Relaxed structures from a DFT study of these cases:
- an O vacancy with added S near the interface of amorphous HfO2 on amorphous InGaZn4O7
- an O vacancy near the interface of amorphous HfO2 on amorphous InGaZn4O7

They can include metastable forms and reference structures, such as a clean host or a free molecule. Learned potentials proposed many of the starting structures, and made any amorphous part.

A periodic cell (Ga11Hf40In11O156SZn44, charge +2), relaxed in r2SCAN:
263
Lattice="11 0 0 0 11 0 0 0 26.5684" pbc="T T T"
O 4.426 8.576 0.114
O 0.013 7.138 0.545
O 2.967 6.47 0.635
In 1.394 2.551 0.844
O 9.733 9.486 0.825
O 6.813 8.924 0.884
Zn 7.376 7.06 1.086
O 1.933 10.009 1.103
Zn 0.081 10.819 1.13
O 6.186 5.522 1.285
Zn 5.902 1.773 1.386
Zn 2.906 8.355 1.401
O 1.278 4.503 1.488
O 5.207 10.942 1.516
In 7.988 10.491 1.57
Zn 4.429 5.978 1.936
Zn 3.355 0.098 2.09
O 10.834 1.56 2.074
Zn 10.175 7.893 2.155
O 7.796 1.429 2.273
O 2.582 1.85 2.458
O 5.354 3.232 2.508
Zn 5.567 9.114 2.456
O 8.882 4.118 2.668
Zn 6.899 4.34 2.682
Ga 9.266 2.356 2.806
O 8.437 7.255 2.77
O 4.242 7.806 2.853
Zn 1.462 5.179 3.244
O 3.451 5.427 3.589
O 7.029 9.947 3.562
Zn 0.976 1.868 3.746
In 3.723 3.201 3.721
O 0.107 6.526 3.654
O 10.272 9.212 3.878
O 3.922 10.614 3.975
In 9.051 5.703 4.104
Zn 5.741 0.205 4.368
Zn 8.225 8.713 4.425
O 9.939 1.91 4.545
O 1.721 3.535 4.474
Ga 3.575 7.087 4.531
O 2.17 8.416 4.52
O 7.08 4.898 4.593
Zn 10.135 10.969 4.723
Ga 0.393 7.98 4.763
O 5.027 2.069 5.019
O 1.247 0.348 5.133
Ga 2.706 10.08 5.183
Zn 6.365 3.379 5.473
O 8.281 7.226 5.652
O 4.936 7.314 5.817
O 10.04 4.977 5.876
Zn 1.055 4.694 5.972
Zn 9.541 3.092 6.129
Zn 6.602 6.168 6.066
O 8.849 10.419 6.064
O 2.322 6.162 6.203
O 5.944 10.83 6.375
O 0.076 7.999 6.574
Ga 1.163 1.381 6.7
O 7.738 2.447 6.726
Zn 4.668 1.337 6.769
O 5.367 4.527 6.85
Ga 7.631 0.522 6.9
Zn 5.25 8.989 6.878
O 3.21 9.534 6.916
O 0.449 3.032 7.025
Zn 4.027 5.843 7.123
In 9.45 6.597 7.324
Zn 10.116 9.606 7.343
O 2.846 1.173 7.45
Zn 1.935 7.752 7.531
O 0.097 0.286 7.74
O 7.581 5.625 7.992
In 6.565 3.737 8.447
O 5.216 2.082 8.517
O 6.199 8.394 8.49
Ga 2.627 10.499 8.562
O 7.669 0.291 8.7
O 3.516 6.984 8.668
O 9.351 8.412 8.72
O 10.622 5.613 8.772
Zn 0.401 3.845 8.87
O 1.473 9.086 8.967
Zn 3.321 2.351 9.148
Ga 0.151 0.924 9.482
Zn 5.735 0.585 9.643
O 2.246 3.921 9.596
In 6.692 6.567 9.665
O 4.14 10.373 9.699
O 10.288 2.497 9.83
Zn 4.547 8.463 9.766
In 7.707 9.418 9.826
O 1.945 0.858 9.874
O 5.315 4.968 10.027
Zn 8.359 1.428 10.338
In 3.3 5.71 10.29
In 10.854 8.93 10.297
O 10.029 10.879 10.432
O 7.357 3.16 10.456
Ga 10.14 5.985 10.487
O 8.328 6.123 10.935
O 6.261 8.154 11.048
O 6.985 0.091 11.059
O 4.027 2.142 11.107
O 0.479 7.107 11.159
Zn 5.568 3.359 11.348
O 3.738 7.548 11.49
O 8.995 8.826 11.466
Zn 2.385 3.187 11.568
In 3.192 0.249 11.704
O 10.413 4.581 11.679
Zn 10.51 2.638 11.828
Zn 8.359 4.335 11.765
O 2.522 5.054 12.124
Zn 2.041 8.157 12.133
O 1.502 10.007 12.066
Zn 9.373 10.535 12.343
O 9.139 1.476 12.598
Ga 5.134 8.169 12.641
O 1.137 2.335 12.738
Zn 8.102 7.566 12.651
O 4.661 10.015 12.693
Zn 0.691 5.661 12.78
Zn 6.482 10.761 12.878
O 5.167 3.956 13.154
O 6.294 6.944 13.513
O 6.454 1.564 13.654
O 8.157 3.993 13.674
Zn 3.588 5.08 13.702
O 3.273 1.123 13.826
O 9.359 6.528 13.791
O 1.526 7.364 13.799
O 7.365 9.335 13.899
Zn 0.93 10.515 13.861
Ga 8.169 2.153 14.04
Zn 6.46 5.035 14.013
O 10.119 9.737 13.981
Zn 10.638 7.855 14.396
Hf 4.821 2.287 14.61
Zn 4.037 10.396 14.683
Hf 1.448 2.413 14.751
O 3.161 3.469 14.801
O 4.537 8.408 14.756
S 0.66 4.987 14.982
O 10.632 3.599 15.067
O 2.218 9.761 15.132
O 0.717 0.746 15.445
Hf 9.147 5.25 15.404
O 3.467 5.916 15.433
Hf 8.633 9.986 15.445
Hf 2.62 7.764 15.532
Hf 6.455 7.802 15.55
O 8.555 1.11 15.568
O 7.134 5.805 15.708
O 4.909 0.761 15.999
O 8.597 7.941 15.986
O 5.285 3.697 16.059
O 0.63 7.833 16.204
O 8.159 3.655 16.308
O 6.758 9.7 16.456
O 10.097 9.825 16.742
O 1.839 3.087 16.79
Hf 3.376 4.42 16.853
Hf 1.18 10.274 16.947
O 5.402 7.062 17.122
O 9.71 5.827 17.308
Hf 8.882 2.097 17.433
Hf 6.601 4.672 17.447
O 2.797 8.738 17.369
Hf 5.892 0.095 17.591
Hf 10.16 7.817 17.569
O 2.138 0.639 17.942
O 10.452 0.879 18.113
O 2.882 6.023 18.137
O 10.263 3.354 18.326
O 7.765 0.582 18.37
O 4.836 4.239 18.408
Hf 1.046 2.204 18.47
Hf 4.109 7.694 18.479
O 7.589 3.225 18.643
O 0.295 9.376 18.723
O 4.933 9.785 18.714
O 7.525 5.91 18.819
O 8.691 8.66 18.807
O 5.249 1.498 19.153
O 2.338 3.688 19.232
Hf 9.219 4.853 19.313
O 0.468 6.959 19.362
Hf 9.535 10.495 19.423
O 5.621 7.418 19.882
Hf 1.837 5.566 20.003
Hf 4.196 3.193 20.059
Hf 7.655 7.669 20.225
O 2.499 10.273 20.309
O 2.954 7.487 20.378
Hf 1.158 8.693 20.44
Hf 4.433 10.875 20.389
O 9.105 1.21 20.543
O 0.85 1.866 20.494
Hf 7.236 2.022 20.471
O 10.958 4.614 20.644
O 9.031 6.382 20.821
O 8.6 3.704 20.889
O 10.918 10.315 20.987
O 5.897 3.472 21.062
O 3.571 4.929 21.132
O 6.32 0.327 21.185
O 3.498 1.524 21.195
O 8.448 9.516 21.169
Hf 10.274 2.639 21.491
Hf 4.757 7.394 21.72
Hf 1.722 0.521 21.834
O 4.724 9.459 21.842
O 10.855 7.9 22.073
O 6.78 7.998 22.141
O 1.422 5.942 22.249
Hf 10.241 5.808 22.371
O 1.764 9.459 22.527
O 5.792 5.886 22.642
O 7.537 2.26 22.652
Hf 6.613 10.03 22.707
O 10.914 1.097 22.837
Hf 9.902 9.804 22.764
Hf 6.631 4.069 22.933
O 1.884 3.163 23.003
Hf 3.02 4.69 23.108
O 10.399 3.837 23.156
O 3.524 7.17 23.316
O 8.351 5.477 23.37
Hf 1.484 7.718 23.466
O 8.331 10.844 23.514
O 4.699 3.503 23.618
O 8.83 8.305 23.823
O 2.297 0.738 23.867
O 5.744 0.46 24.142
Hf 7.168 7.047 24.092
Hf 0.598 2.348 24.454
O 10.966 6.636 24.512
O 6.011 8.791 24.466
Hf 7.743 1.468 24.62
O 0.022 9.515 24.566
Hf 4.082 1.874 24.786
O 7.309 3.589 24.913
Zn 9.254 4.078 24.865
O 2.519 5.578 24.887
O 9.572 2.016 24.976
O 5.653 6.075 25.238
O 2.247 8.387 25.234
Hf 3.954 7.108 25.431
Hf 1.939 10.391 25.405
O 2.457 2.76 25.613
Hf 9.892 8.077 25.615
O 0.073 3.992 25.75
O 3.781 0.073 25.833
O 8.252 6.947 25.9
Hf 5.614 10.119 26.025
O 0.739 0.877 26.114
O 5.258 2.531 26.244
Zn 5.988 4.368 26.215
O 7.314 0.319 26.271
Hf 1.112 5.629 26.379

A periodic cell (Ga11Hf40In11O156SZn44, charge +2), relaxed in r2SCAN:
263
Lattice="11 0 0 0 11 0 0 0 26.5684" pbc="T T T"
O 4.409 8.588 0.128
O 0.007 7.145 0.546
O 2.967 6.474 0.635
O 9.73 9.489 0.823
In 1.403 2.549 0.857
O 6.801 8.919 0.889
Zn 7.379 7.057 1.09
O 1.928 10.008 1.102
Zn 0.076 10.823 1.136
O 6.186 5.521 1.277
Zn 5.906 1.778 1.392
Zn 2.903 8.352 1.431
O 1.273 4.503 1.484
O 5.218 10.944 1.521
In 7.982 10.48 1.578
Zn 4.429 5.965 1.94
Zn 3.36 0.092 2.092
O 10.833 1.562 2.072
Zn 10.164 7.889 2.165
O 7.794 1.423 2.265
O 2.587 1.84 2.459
O 5.338 3.241 2.491
Zn 5.57 9.094 2.48
O 8.875 4.106 2.67
Zn 6.892 4.337 2.683
Ga 9.262 2.346 2.813
O 8.43 7.242 2.768
O 4.242 7.787 2.862
Zn 1.454 5.165 3.248
O 3.445 5.407 3.581
O 0.099 6.509 3.648
O 7.035 9.935 3.563
Zn 0.973 1.853 3.748
In 3.725 3.192 3.729
O 10.271 9.195 3.876
O 3.929 10.588 3.962
In 9.04 5.694 4.108
Zn 5.745 0.196 4.362
O 9.937 1.884 4.544
O 1.717 3.521 4.466
Ga 3.562 7.054 4.547
O 2.163 8.394 4.498
Zn 8.23 8.73 4.482
O 7.071 4.879 4.595
Zn 10.143 10.946 4.743
Ga 0.389 7.958 4.761
O 5.034 2.052 5.008
O 1.25 0.321 5.113
Ga 2.709 10.052 5.168
Zn 6.377 3.354 5.485
O 8.278 7.203 5.657
O 4.933 7.28 5.817
O 10.035 4.952 5.869
Zn 1.05 4.678 5.969
Zn 9.541 3.067 6.133
Zn 6.599 6.146 6.076
O 8.842 10.36 6.059
O 2.331 6.143 6.185
O 5.951 10.801 6.359
O 0.068 7.961 6.568
Ga 1.167 1.353 6.684
O 7.744 2.406 6.716
Zn 4.679 1.302 6.758
Ga 7.636 0.482 6.905
O 5.359 4.5 6.856
Zn 5.259 8.962 6.865
O 3.22 9.497 6.891
O 0.461 3.008 7.003
Zn 4.027 5.825 7.143
In 9.449 6.568 7.332
O 2.852 1.138 7.418
Zn 10.125 9.565 7.366
Zn 1.915 7.708 7.541
O 0.057 0.279 7.697
O 7.59 5.581 7.993
O 6.22 8.344 8.447
O 5.223 2.035 8.504
In 6.545 3.708 8.455
Ga 2.642 10.453 8.531
O 7.674 0.256 8.705
O 10.667 5.57 8.737
O 3.488 6.943 8.686
O 9.363 8.377 8.745
Zn 0.418 3.789 8.852
O 1.438 9.078 8.922
Zn 3.336 2.307 9.127
Ga 0.143 0.872 9.451
O 2.27 3.884 9.573
Zn 5.728 0.562 9.686
In 6.711 6.546 9.657
Zn 4.552 8.422 9.734
O 4.146 10.33 9.669
O 1.944 0.802 9.821
O 10.3 2.45 9.807
In 7.72 9.394 9.835
O 5.321 4.956 10.051
Zn 8.379 1.427 10.327
In 3.294 5.675 10.333
In 10.882 8.905 10.349
O 7.333 3.129 10.426
O 10.036 10.837 10.431
Ga 10.215 5.916 10.462
O 8.391 6.119 10.906
O 6.243 8.164 10.985
O 7.022 0.088 11.08
O 4.052 2.087 11.088
O 0.491 7.076 11.151
Zn 5.57 3.335 11.388
Zn 2.389 3.157 11.52
O 3.777 7.485 11.506
O 8.987 8.812 11.514
O 10.401 4.492 11.64
In 3.11 0.237 11.673
Zn 8.363 4.286 11.703
Zn 10.634 2.569 11.82
O 2.399 4.992 12.136
O 1.514 9.871 12.055
Zn 2.065 8.014 12.18
Zn 9.303 10.566 12.334
O 1.298 1.926 12.54
O 9.164 1.52 12.575
Zn 8.288 7.39 12.597
Ga 5.176 8.206 12.601
O 4.667 10.068 12.642
Zn 6.462 10.889 12.908
Zn 0.504 5.617 12.955
O 5.045 3.953 13.167
O 6.493 7.033 13.444
O 7.942 4.148 13.567
O 6.568 1.683 13.687
Zn 3.425 5.036 13.729
O 9.71 6.415 13.788
O 1.563 7.204 13.834
Zn 0.912 10.432 13.823
O 3.336 1.105 13.884
Zn 6.327 5.139 13.891
O 10.084 9.719 13.948
O 7.264 9.505 14.032
Ga 8.324 2.33 14.063
O 0.592 3.983 14.171
Zn 10.75 7.923 14.464
Hf 1.649 2.252 14.602
Hf 4.911 2.264 14.648
O 4.502 8.307 14.557
Zn 4.002 10.31 14.615
O 3.219 3.421 14.889
S 10.264 3.587 15.116
O 2.18 9.639 15.138
O 0.762 0.681 15.386
O 3.413 5.81 15.491
Hf 6.377 7.902 15.492
Hf 8.656 9.99 15.461
O 8.513 1.065 15.619
Hf 8.886 5.67 15.553
Hf 2.595 7.654 15.62
O 6.84 5.822 15.776
O 8.541 7.771 15.752
O 4.977 0.616 15.938
O 5.266 3.502 16.223
O 0.64 7.397 16.206
O 8.162 3.747 16.355
O 6.875 9.632 16.6
O 10.246 9.58 16.615
O 1.705 3.174 16.73
Hf 3.325 4.361 16.918
O 5.129 7.388 16.986
Hf 1.213 10.36 16.966
Hf 8.892 2.098 17.425
O 2.622 8.779 17.438
Hf 6.551 4.565 17.498
O 9.655 5.886 17.453
Hf 5.928 0.086 17.587
Hf 10.385 7.773 17.73
O 2.193 0.746 17.912
O 10.475 0.845 18.006
O 2.857 6.069 18.155
O 7.796 0.58 18.407
Hf 1.022 2.259 18.429
O 10.207 3.331 18.434
O 4.803 4.296 18.48
Hf 4.033 7.797 18.511
O 7.579 3.194 18.684
O 4.878 9.841 18.698
O 7.417 5.885 18.828
O 8.743 8.636 18.753
O 0.302 9.466 18.773
O 5.262 1.515 19.164
O 2.349 3.719 19.165
Hf 9.121 4.844 19.342
O 0.515 7.042 19.379
Hf 9.528 10.499 19.462
O 5.598 7.493 19.86
Hf 1.853 5.584 20.013
Hf 4.191 3.198 20.085
Hf 7.648 7.708 20.183
O 2.502 10.321 20.308
O 2.94 7.507 20.438
Hf 4.436 10.91 20.393
O 9.127 1.245 20.549
O 0.878 1.901 20.472
Hf 7.235 2.011 20.502
Hf 1.184 8.759 20.49
O 10.945 4.67 20.622
O 9.01 6.411 20.792
O 8.567 3.727 20.967
O 10.93 10.366 21.033
O 5.893 3.482 21.061
O 3.543 4.918 21.136
O 8.499 9.512 21.105
O 6.336 0.299 21.174
O 3.511 1.544 21.227
Hf 10.304 2.679 21.471
Hf 4.765 7.43 21.721
Hf 1.722 0.561 21.852
O 4.694 9.491 21.86
O 10.86 7.92 22.075
O 6.785 8.047 22.128
O 1.416 5.949 22.258
Hf 10.233 5.836 22.361
O 1.782 9.474 22.531
O 5.805 5.91 22.616
O 7.468 2.236 22.671
O 10.924 1.16 22.831
Hf 9.889 9.813 22.78
Hf 6.555 10.059 22.757
Hf 6.654 4.091 22.917
O 1.893 3.172 23.01
O 10.407 3.871 23.144
Hf 3.022 4.706 23.123
O 3.531 7.172 23.315
O 8.352 5.505 23.359
Hf 1.49 7.723 23.47
O 8.31 10.857 23.495
O 4.706 3.529 23.622
O 8.825 8.32 23.821
O 2.297 0.752 23.88
Hf 7.163 7.065 24.084
O 5.719 0.456 24.15
Hf 0.596 2.37 24.463
O 10.963 6.658 24.509
O 5.982 8.79 24.477
Hf 7.735 1.486 24.633
O 0.015 9.538 24.565
Hf 4.078 1.896 24.789
O 7.326 3.616 24.901
Zn 9.261 4.102 24.859
O 2.508 5.603 24.887
O 9.566 2.027 24.963
O 5.65 6.083 25.224
O 2.25 8.403 25.229
Hf 3.956 7.122 25.438
Hf 1.941 10.404 25.422
O 2.464 2.785 25.624
Hf 9.889 8.089 25.622
O 0.067 4.011 25.741
O 3.775 0.1 25.854
O 8.246 6.961 25.891
O 0.737 0.894 26.117
Hf 5.601 10.127 26.054
O 5.296 2.526 26.226
Zn 5.999 4.378 26.207
O 7.32 0.303 26.261
Hf 1.11 5.639 26.39

A periodic cell (Ga11Hf40In11O156SZn44, charge +4), relaxed in HSE06:
263
Lattice="11 0 0 0 11 0 0 0 26.5684" pbc="T T T"
O 4.453 8.616 0.088
O 0.049 7.168 0.515
O 3.014 6.495 0.589
O 9.766 9.515 0.81
In 1.445 2.577 0.852
O 6.837 8.951 0.872
Zn 7.407 7.079 1.064
O 1.962 10.038 1.068
Zn 0.103 10.864 1.108
O 6.205 5.547 1.26
Zn 5.925 1.815 1.396
Zn 2.936 8.374 1.363
O 1.329 4.529 1.458
In 8.014 10.505 1.548
O 5.238 10.975 1.504
Zn 4.435 5.96 1.915
O 10.86 1.6 2.048
Zn 3.382 0.12 2.093
O 7.826 1.436 2.219
Zn 10.188 7.88 2.154
Zn 5.606 9.135 2.445
O 2.602 1.862 2.455
O 5.328 3.271 2.495
O 8.873 4.119 2.671
Zn 6.89 4.361 2.678
Ga 9.28 2.365 2.78
O 8.449 7.242 2.764
O 4.276 7.821 2.803
Zn 1.463 5.169 3.242
O 3.452 5.45 3.588
O 7.056 9.954 3.55
Zn 0.979 1.864 3.74
In 3.724 3.209 3.728
O 0.088 6.487 3.654
O 10.289 9.171 3.881
O 3.919 10.563 3.955
In 9.029 5.685 4.109
Zn 5.727 0.172 4.375
Zn 8.233 8.677 4.408
O 9.934 1.878 4.508
O 1.725 3.531 4.459
Ga 3.636 7.127 4.451
O 2.173 8.359 4.527
O 7.061 4.868 4.593
Zn 10.124 10.939 4.7
Ga 0.392 7.922 4.769
O 5.005 2.057 5.007
O 1.246 0.324 5.105
Ga 2.689 10.045 5.158
Zn 6.357 3.351 5.5
O 8.236 7.188 5.662
O 4.898 7.279 5.814
O 9.981 4.931 5.878
Zn 0.99 4.624 5.979
O 8.842 10.402 6.048
Zn 9.496 3.038 6.1
Zn 6.561 6.127 6.056
O 2.213 6.065 6.313
O 5.924 10.799 6.373
O 0.018 7.927 6.56
Ga 1.139 1.327 6.682
Zn 4.635 1.308 6.748
O 7.71 2.394 6.715
Ga 7.612 0.49 6.874
O 5.351 4.501 6.876
Zn 5.216 8.957 6.883
O 3.203 9.527 6.884
O 0.39 2.952 7.019
Zn 3.956 5.779 7.092
In 9.394 6.531 7.325
Zn 10.078 9.535 7.302
O 2.816 1.147 7.438
Zn 1.845 7.603 7.569
O 0.14 0.173 7.724
O 7.535 5.565 8.062
O 5.178 2.034 8.516
In 6.483 3.704 8.499
O 6.144 8.338 8.524
Ga 2.565 10.428 8.492
O 7.656 0.232 8.671
O 3.486 6.865 8.704
O 9.318 8.356 8.698
O 10.546 5.546 8.792
Zn 0.326 3.778 8.851
O 1.465 8.982 8.953
Zn 3.279 2.287 9.132
Ga 0.108 0.832 9.449
Zn 5.701 0.493 9.575
O 2.184 3.856 9.607
O 4.089 10.297 9.64
In 6.611 6.5 9.688
Zn 4.438 8.37 9.716
O 1.902 0.778 9.842
O 10.219 2.389 9.791
In 7.68 9.363 9.763
O 5.255 4.896 10.121
Zn 8.275 1.384 10.291
In 3.241 5.6 10.329
In 10.833 8.83 10.257
O 10.055 10.773 10.441
O 7.253 3.093 10.502
Ga 10.072 5.892 10.507
O 6.945 0.014 11.009
O 8.265 6.073 10.979
O 3.935 2.066 11.123
O 6.233 8.08 11.085
O 0.385 7.036 11.188
O 8.937 8.765 11.408
Zn 2.288 3.109 11.515
Zn 5.469 3.262 11.464
O 3.708 7.42 11.45
In 3.155 0.118 11.557
O 10.31 4.47 11.679
Zn 10.389 2.537 11.777
Zn 8.262 4.278 11.802
O 1.538 9.831 12.002
O 2.327 4.947 12.203
Zn 2.006 7.954 12.152
Zn 9.342 10.451 12.306
Zn 7.865 7.588 12.428
O 9.053 1.376 12.601
Ga 5.04 8.094 12.609
O 4.593 9.993 12.617
O 1.035 2.254 12.681
Zn 6.397 10.757 12.823
Zn 0.518 5.614 12.871
O 4.924 3.891 13.311
O 6.375 6.856 13.486
O 6.307 1.548 13.631
O 7.982 3.914 13.684
O 3.199 1.081 13.84
Zn 3.333 4.974 13.801
Zn 0.944 10.138 13.781
O 1.677 7.215 13.88
O 7.272 9.373 13.931
O 10.073 9.484 13.882
Ga 8.045 2.076 13.994
O 9.955 6.097 14.001
Zn 6.349 4.952 14.091
Zn 10.833 7.754 14.515
O 4.487 8.273 14.478
Hf 1.473 2.024 14.573
Zn 3.988 10.3 14.575
Hf 4.73 2.231 14.727
O 0.58 0.426 15.177
O 2.24 9.619 15.218
O 2.941 3.165 15.356
Hf 6.344 7.852 15.436
Hf 8.7 9.86 15.398
O 8.436 1.017 15.534
O 3.414 5.745 15.509
O 10.773 2.759 15.748
S 0.308 4.264 15.723
Hf 8.97 5.685 15.682
Hf 2.716 7.67 15.732
O 8.537 7.735 15.671
O 4.962 0.582 15.936
O 6.86 5.836 15.871
O 5.299 3.565 16.159
O 0.745 7.347 16.27
O 8.31 3.82 16.374
O 6.884 9.592 16.505
O 10.292 9.541 16.579
O 4.903 7.533 16.837
Hf 1.19 10.447 16.943
O 1.214 4.263 17.01
Hf 3.391 4.443 17.031
Hf 8.973 2.096 17.311
O 2.086 1.175 17.382
Hf 6.024 0.075 17.533
Hf 6.624 4.51 17.515
O 9.709 5.978 17.57
O 2.587 8.884 17.55
Hf 10.522 7.814 17.795
O 10.543 0.864 17.972
O 2.962 6.157 18.199
O 7.894 0.542 18.304
Hf 0.965 2.39 18.478
O 10.178 3.323 18.468
O 4.879 4.325 18.485
Hf 4.069 7.921 18.548
O 7.628 3.124 18.641
O 8.808 8.649 18.73
O 4.965 9.892 18.683
O 7.432 5.849 18.831
O 0.334 9.557 18.771
O 2.476 3.716 19.017
O 5.312 1.534 19.138
Hf 9.143 4.876 19.362
O 0.624 7.13 19.42
Hf 9.56 10.534 19.457
O 5.67 7.566 19.83
Hf 1.916 5.64 20.01
Hf 4.264 3.205 20.091
Hf 7.72 7.759 20.184
O 2.56 10.435 20.203
O 0.94 1.939 20.411
O 3.021 7.56 20.447
Hf 4.517 10.966 20.378
O 9.184 1.276 20.536
Hf 7.302 2.046 20.515
Hf 1.272 8.853 20.477
O 0.025 4.697 20.568
O 9.071 6.441 20.784
O 5.954 3.518 21.046
O 8.623 3.745 20.962
O 0.003 10.425 21.038
O 6.413 0.322 21.149
O 3.545 4.888 21.103
O 8.598 9.523 21.061
O 3.577 1.582 21.226
Hf 10.361 2.73 21.46
Hf 4.84 7.494 21.711
O 4.737 9.551 21.844
Hf 1.783 0.597 21.861
O 10.941 7.983 22.053
O 6.842 8.121 22.114
O 1.471 5.995 22.221
Hf 10.292 5.897 22.374
O 1.899 9.523 22.461
O 5.877 5.96 22.562
O 7.496 2.28 22.664
O 10.995 1.232 22.794
Hf 9.923 9.836 22.754
Hf 6.558 10.124 22.786
Hf 6.676 4.132 22.927
O 1.928 3.193 22.985
O 10.458 3.934 23.104
Hf 3.043 4.733 23.103
O 3.594 7.2 23.282
O 8.401 5.543 23.355
Hf 1.555 7.778 23.439
O 8.344 10.887 23.463
O 4.734 3.58 23.61
O 8.893 8.347 23.794
O 2.34 0.784 23.875
O 5.754 0.507 24.143
Hf 7.223 7.113 24.065
Hf 0.644 2.407 24.458
O 0.015 6.704 24.456
O 6.029 8.835 24.459
O 0.09 9.563 24.516
Hf 7.787 1.52 24.619
Hf 4.117 1.943 24.798
Zn 9.302 4.14 24.831
O 2.541 5.653 24.848
O 9.617 2.067 24.921
O 7.368 3.639 24.887
O 5.708 6.116 25.178
O 2.318 8.448 25.187
Hf 4.009 7.148 25.402
Hf 1.994 10.442 25.428
O 2.498 2.829 25.617
Hf 9.947 8.129 25.6
O 0.105 4.052 25.708
O 3.82 0.147 25.839
O 8.299 7.021 25.871
O 0.779 0.938 26.1
Hf 5.64 10.164 26.054
O 7.369 0.321 26.228
O 5.333 2.568 26.222
Zn 6.046 4.416 26.191
Hf 1.157 5.659 26.367
